Relaxed point defects in Ta3Nb2Ru (C2/m)

Each is one defect in a periodic cell, named by the atoms that it adds and removes. Nearby atoms may have rearranged, and its site needn't be the most stable one. Unless it was free, the lattice is the bulk crystal's, which may come from another functional.

One Ta vacancy (Nb18Ru9Ta26), relaxed in r2SCAN:
53
Lattice="0 -9.7707 0 8.1953 0 6.2154 -7.1992 4.8854 6.1206" pbc="T T T"
Ta 0 -6.488 0
Ta 0 -3.283 0
Ta 0.944 -8.199 2.024
Ta 0.944 -1.572 2.024
Ta 0.987 -4.885 2.093
Ru 4.098 -8.12 3.108
Ru -1.036 -6.523 3.074
Ru 4.098 -4.885 3.108
Ru -1.036 -3.248 3.074
Ru 4.098 -1.651 3.108
Ru -1.038 0 3.072
Ta 2.082 -6.518 4.098
Ta -3.065 -4.885 4.091
Ta 2.082 -3.253 4.098
Ta -3.053 -1.637 4.059
Ta 2.066 0 4.081
Ta -3.053 1.637 4.059
Nb -0.034 -4.885 5.111
Nb -5.223 -3.325 5.117
Nb -0.023 -1.638 5.097
Nb -5.143 0 5.06
Nb 5.049 0 5.105
Nb -0.023 1.638 5.097
Nb -5.223 3.325 5.117
Nb 5.119 -6.527 5.152
Nb 5.119 -3.244 5.152
Ta -2.067 0 6.143
Ta 3.071 -8.132 6.184
Ta 3.063 -4.885 6.193
Ta -2.074 -3.247 6.152
Ta 3.071 -1.638 6.184
Ta -2.074 3.247 6.152
Nb 6.219 -8.21 7.219
Nb 1.019 -6.523 7.239
Nb -4.052 -4.885 7.231
Nb 1.019 -3.247 7.239
Nb -4.123 -1.642 7.184
Nb 6.219 -1.56 7.219
Nb 1.031 0 7.225
Nb -4.123 1.642 7.184
Nb 6.139 -4.885 7.276
Ta -1.086 -1.633 8.238
Ta 4.061 0 8.245
Ta -1.086 1.633 8.238
Ta 4.049 -6.522 8.277
Ta -1.07 -4.885 8.255
Ta 4.049 -3.249 8.277
Ru 2.034 -4.885 9.264
Ru 2.032 -1.638 9.262
Ru 2.032 1.638 9.262
Ta 0.009 0 10.243
Ta 0.052 -3.314 10.312
Ta 0.052 3.314 10.312

One Nb vacancy (Nb17Ru9Ta27), relaxed in r2SCAN:
53
Lattice="0 -9.7707 0 8.1953 0 6.2154 -7.1992 4.8854 6.1206" pbc="T T T"
Ta 0.015 -6.517 0.011
Ta 0.996 -1.594 2.043
Ta 1.034 -8.172 2.072
Ta 0.993 -4.88 2.093
Ru 4.11 -8.084 3.122
Ru -1.029 -6.524 3.1
Ru 4.097 -4.915 3.108
Ru -1.027 -3.249 3.086
Ru -1.012 -0.001 3.079
Ta -3.035 -4.888 4.034
Ta 2.206 -0.023 4.04
Ta 2.073 -6.521 4.12
Ta 2.127 -3.25 4.092
Ta -3.044 -1.637 4.08
Ta -3.06 1.629 4.095
Nb 5.114 -6.516 5.146
Nb -0.046 -4.889 5.126
Nb -5.152 -3.285 5.098
Nb 5.078 -3.219 5.061
Nb -0.003 -1.625 5.085
Nb -5.154 -0.002 5.081
Nb 5.098 -0.021 5.099
Nb -0.021 1.616 5.1
Nb -5.159 3.265 5.106
Ta -7.184 1.62 6.129
Ta 8.163 -9.759 6.209
Ta -2.143 -6.472 6.163
Ta 3.056 -4.886 6.184
Ta -2.121 -3.291 6.178
Ta 3.059 -1.63 6.2
Ta -2.07 0.001 6.16
Ta 3.064 1.621 6.174
Ru -4.188 -4.886 7.075
Nb 0.982 -6.516 7.229
Nb 6.158 -4.883 7.248
Nb 0.995 -3.271 7.217
Nb -4.114 -1.622 7.206
Nb 6.161 -1.635 7.243
Nb 1.031 -0.002 7.229
Nb 6.164 -8.14 7.272
Nb -4.083 1.659 7.292
Ta -1.075 -1.635 8.22
Ta 4.035 -6.523 8.267
Ta -1.21 -4.909 8.272
Ta 4.051 -3.258 8.257
Ta 4.058 0.001 8.265
Ta -1.137 1.636 8.25
Ru 2.034 -4.885 9.264
Ru 2.032 -1.638 9.253
Ru 2.036 1.623 9.258
Ta 0.013 -3.268 10.241
Ta 0.017 0.001 10.251
Ta 0.06 3.26 10.254

One Ru vacancy (Nb18Ru8Ta27), relaxed in r2SCAN:
53
Lattice="0 -9.7707 0 8.1953 0 6.2154 -7.1992 4.8854 6.1206" pbc="T T T"
Ta -0.004 -6.517 0.006
Ta -0.004 -3.254 0.006
Ta 0.926 -8.158 2.103
Ta 0.99 -4.885 2.068
Ta 0.926 -1.613 2.103
Ru -1.034 -6.475 3.076
Ru -1.034 -3.296 3.076
Ta -2.993 -1.613 4.049
Ta -2.993 1.613 4.049
Ta 2.081 -6.519 4.095
Ta -3.058 -4.885 4.085
Ta 2.081 -3.252 4.095
Ta 2.139 0 4.109
Nb -0.046 -1.599 5.039
Nb -0.046 1.599 5.039
Nb 5.107 -6.516 5.14
Nb -0.015 -4.885 5.116
Nb -5.154 -3.251 5.082
Nb 5.107 -3.254 5.14
Nb -5.144 0 5.068
Nb -5.154 3.251 5.082
Nb 5.113 0 5.168
Ta -2.064 -3.254 6.146
Ta -2.064 3.254 6.146
Ta 3.064 -8.129 6.184
Ta 3.064 -4.885 6.184
Ta 3.064 -1.642 6.184
Ta -2.071 0 6.169
Nb 1.02 -6.516 7.228
Nb -4.123 -4.885 7.205
Nb 1.02 -3.254 7.228
Nb -4.113 -1.634 7.191
Nb 1.015 0 7.199
Nb -4.113 1.634 7.191
Nb 6.174 -8.172 7.328
Nb 6.143 -4.885 7.252
Nb 6.174 -1.599 7.328
Ta -1.093 -4.885 8.238
Ta -1.08 -1.632 8.226
Ta -1.08 1.632 8.226
Ta 4.046 -6.519 8.272
Ta 4.046 -3.252 8.272
Ta 3.989 0 8.259
Ru -3.093 -3.254 9.226
Ru -3.102 0 9.217
Ru -3.093 3.254 9.226
Ru 2.031 -4.885 9.271
Ru 2.022 -1.632 9.262
Ru 2.022 1.632 9.262
Ta 0.009 -3.253 10.262
Ta 0.021 0 10.25
Ta 0.009 3.253 10.262
Ta 1 -4.885 12.319
